Relaxed surfaces of Nb2S (P4/nmm)

Miller indices refer to the conventional cell with roughly a = 3.3 Å, c = 9.4 Å. A slab's termination, or an adsorbate's site, needn't be the most stable one. Unless it was free, the lattice is the bulk crystal's, which may come from another functional.

A (001) slab (4 Nb and 2 S atoms), relaxed in RPBE:
6
Lattice="3.3434 0 0 0 3.3434 0 0 0 21.6822" pbc="T T F"
S 0.836 0.836 7.359
Nb 2.508 2.508 8.35
Nb 0.836 0.836 10.072
Nb 2.508 2.508 11.61
Nb 0.836 0.836 13.332
S 2.508 2.508 14.323

A (001) slab with H added as an adsorbate (1 H, 16 Nb and 8 S atoms), relaxed in RPBE with the first 12 atoms held:
25
Lattice="6.6869 0 0 0 6.6869 0 0 0 21.6822" pbc="T T F"
S 0.836 0.836 6.109
S 4.179 0.836 6.109
S 0.836 4.179 6.109
S 4.179 4.179 6.109
Nb 2.508 2.508 7.1
Nb 5.851 2.508 7.1
Nb 2.508 5.851 7.1
Nb 5.851 5.851 7.1
Nb 0.836 0.836 8.822
Nb 4.179 0.836 8.822
Nb 0.836 4.179 8.822
Nb 4.179 4.179 8.822
Nb 2.509 2.509 10.385
Nb 5.85 2.509 10.385
Nb 2.509 5.85 10.385
Nb 5.85 5.85 10.385
Nb 4.179 0.836 12.121
Nb 0.836 4.179 12.121
Nb 4.179 4.179 12.08
Nb 0.836 0.836 12.275
S 2.526 2.526 13.098
S 5.832 2.526 13.098
S 2.526 5.832 13.098
S 5.832 5.832 13.098
H 0.836 0.836 14.076

A (001) slab with Cl added as an adsorbate (1 Cl, 16 Nb and 8 S atoms), relaxed in RPBE with the first 12 atoms held:
25
Lattice="6.6869 0 0 0 6.6869 0 0 0 21.6822" pbc="T T F"
S 0.836 0.836 6.109
S 4.179 0.836 6.109
S 0.836 4.179 6.109
S 4.179 4.179 6.109
Nb 2.508 2.508 7.1
Nb 5.851 2.508 7.1
Nb 2.508 5.851 7.1
Nb 5.851 5.851 7.1
Nb 0.836 0.836 8.822
Nb 4.179 0.836 8.822
Nb 0.836 4.179 8.822
Nb 4.179 4.179 8.822
Nb 2.496 2.496 10.385
Nb 5.863 2.496 10.385
Nb 2.496 5.863 10.385
Nb 5.863 5.863 10.386
Nb 4.179 4.179 12.036
Nb 4.18 0.836 12.121
Nb 0.836 4.18 12.121
Nb 0.836 0.836 12.378
S 2.554 2.554 13.072
S 5.805 2.554 13.072
S 2.554 5.805 13.072
S 5.805 5.805 13.072
Cl 0.835 0.835 15
